Relaxed structures: R-3m Sb(0001) on R-3 MgTiO3(0001)

4 cells of Sb(0001) on 3 of MgTiO3(0001), with [11-20] along [10-10]; the film is strained by +0.9% and +0.9% in the plane and −1.2% along its normal. The learned potential PET-MAD placed the film on the substrate, for up to three pairs of terminations. DFT then relaxed up to 6 Å on each side of the interface, with the rest of the substrate held and the rest of the film rigid, and the same atoms of each slab alone.

The interface (Mg24O72Sb32Ti24), relaxed in r2SCAN+rVV10:
152
Lattice="0 8.7375 0 -7.5669 -4.3688 0 0 0 46.08" pbc="T T F"
Mg -5.047 -0.001 6.876
Mg -0.003 -0.001 6.876
Mg -2.525 4.367 6.876
O -5.937 -1.639 7.208
O -3.183 0.048 7.206
O -6.02 1.589 7.205
O -0.976 1.589 7.205
O -3.414 2.729 7.208
O -5.705 4.417 7.206
O -0.661 4.417 7.206
O -3.498 5.957 7.205
O -0.892 7.098 7.208
Ti -2.526 -1.457 8.03
Ti -5.048 2.912 8.03
Ti -0.003 2.912 8.03
Ti -5.048 -2.913 8.539
Ti -2.525 1.456 8.539
Ti -0.003 5.825 8.539
O -6.719 -2.778 9.404
O -4.091 -1.531 9.403
O -6.847 -0.061 9.402
O -1.802 -0.061 9.402
O -4.197 1.591 9.404
O -6.613 2.838 9.403
O -1.569 2.838 9.403
O -4.325 4.308 9.402
O -1.675 5.959 9.404
Mg -5.045 0.001 10.354
Mg -0.001 0.001 10.354
Mg -2.523 4.369 10.354
Mg -2.523 -1.456 10.896
Mg -5.045 2.913 10.896
Mg 0 2.913 10.896
O -5.741 -1.374 11.82
O -3.506 0.084 11.82
O -5.886 1.29 11.82
O -0.842 1.29 11.82
O -3.219 2.995 11.82
O -6.029 4.453 11.82
O -0.984 4.453 11.82
O -3.364 5.659 11.82
O -0.697 7.363 11.82
Ti -5.045 -2.913 12.622
Ti -2.522 1.456 12.622
Ti 0 5.825 12.622
Ti -5.045 0 13.236
Ti 0 0 13.236
Ti -2.522 4.369 13.236
O -6.583 -2.996 14.038
O -4.348 -1.538 14.038
O -6.725 0.166 14.038
O -1.681 0.166 14.038
O -4.061 1.372 14.038
O -6.87 2.83 14.038
O -1.826 2.83 14.038
O -4.203 4.535 14.038
O -1.538 5.741 14.038
Mg -2.522 -1.456 14.934
Mg -5.045 2.913 14.934
Mg 0 2.913 14.934
Mg -5.045 -2.913 15.526
Mg -2.522 1.456 15.526
Mg 0 5.825 15.526
O -6.029 -1.372 16.422
O -3.364 -0.166 16.422
O -5.741 1.538 16.422
O -0.697 1.538 16.422
O -3.506 2.996 16.422
O -5.886 4.203 16.422
O -0.842 4.203 16.422
O -3.219 5.907 16.422
O -0.984 7.365 16.422
Ti -5.045 0 17.224
Ti 0 0 17.224
Ti -2.522 4.369 17.224
Ti -2.522 -1.456 17.837
Ti -5.045 2.913 17.837
Ti 0 2.913 17.837
O -6.87 -2.995 18.64
O -4.203 -1.29 18.64
O -6.583 -0.084 18.64
O -1.538 -0.084 18.64
O -4.348 1.374 18.64
O -6.725 3.078 18.64
O -1.681 3.078 18.64
O -4.061 4.285 18.64
O -1.826 5.743 18.64
Mg -5.042 -2.912 19.551
Mg -2.522 1.454 19.552
Mg -0.001 5.827 19.552
Mg -7.564 -4.365 20.115
Mg -5.049 0.001 20.115
Mg -2.521 4.365 20.113
O -3.236 0.068 21.038
O -3.484 5.9 21.037
O -0.844 7.137 21.038
O -5.902 -1.598 21.06
O -6.001 1.541 21.064
O -0.956 1.54 21.063
O -3.377 2.771 21.066
O -5.754 4.426 21.064
O -0.712 4.426 21.063
Ti -7.566 -1.455 21.947
Ti -2.523 -1.457 21.905
Ti -5.043 2.912 21.949
Ti -7.563 1.468 22.419
Ti -2.53 1.452 22.421
Ti -5.039 5.817 22.417
O -4.063 -1.589 23.223
O -1.866 -0.056 23.228
O -1.636 6.014 23.228
O -6.659 -2.732 23.272
O -6.913 -0.032 23.271
O -4.166 1.613 23.271
O -6.608 2.801 23.273
O -1.558 2.764 23.276
O -4.36 4.323 23.271
Mg -5.052 -0.028 23.647
Mg -0.018 0.022 23.645
Mg -2.494 4.374 23.628
Sb -4.998 2.921 26.268
Sb -5.031 -1.442 26.428
Sb -1.186 0.755 26.437
Sb -1.186 5.07 26.419
Sb -3.752 0.769 27.873
Sb -7.477 2.926 27.883
Sb -3.729 5.083 27.866
Sb -7.514 -1.442 27.955
Sb -6.236 0.754 30.173
Sb -2.46 2.941 30.172
Sb -6.242 5.117 30.174
Sb -2.459 7.307 30.158
Sb -4.972 -1.417 31.669
Sb -1.188 0.767 31.669
Sb -4.972 2.951 31.669
Sb -1.188 5.136 31.669
Sb -7.494 -1.417 33.903
Sb -3.711 0.767 33.903
Sb -7.494 2.951 33.903
Sb -3.711 5.136 33.903
Sb -6.228 0.768 35.374
Sb -2.444 2.953 35.374
Sb -6.228 5.137 35.374
Sb -2.444 7.322 35.374
Sb -4.968 -1.412 37.665
Sb -1.185 0.773 37.665
Sb -4.968 2.957 37.665
Sb -1.185 5.141 37.665
Sb -7.492 -1.413 39.146
Sb -3.709 0.772 39.146
Sb -7.492 2.956 39.146
Sb -3.709 5.141 39.146

The strained slab of R-3m Sb(0001) alone (Sb32), relaxed in r2SCAN+rVV10:
32
Lattice="0 8.7375 0 -7.5669 -4.3688 0 0 0 25.92" pbc="T T F"
Sb -4.989 -1.458 6.568
Sb -1.205 0.726 6.568
Sb -4.988 2.911 6.567
Sb -1.204 5.095 6.567
Sb -7.506 -1.45 8.076
Sb -3.722 0.735 8.076
Sb -7.505 2.919 8.076
Sb -3.722 5.104 8.076
Sb -6.244 0.739 10.356
Sb -2.46 2.923 10.356
Sb -6.244 5.107 10.356
Sb -2.46 7.292 10.356
Sb -4.975 -1.432 11.855
Sb -1.191 0.752 11.855
Sb -4.975 2.936 11.855
Sb -1.191 5.121 11.855
Sb -7.497 -1.432 14.089
Sb -3.713 0.752 14.089
Sb -7.497 2.937 14.089
Sb -3.713 5.121 14.089
Sb -6.231 0.754 15.559
Sb -2.447 2.938 15.559
Sb -6.231 5.122 15.559
Sb -2.447 7.307 15.559
Sb -4.971 -1.427 17.851
Sb -1.188 0.758 17.851
Sb -4.971 2.942 17.851
Sb -1.188 5.127 17.851
Sb -7.495 -1.427 19.331
Sb -3.712 0.757 19.331
Sb -7.495 2.941 19.331
Sb -3.712 5.126 19.331
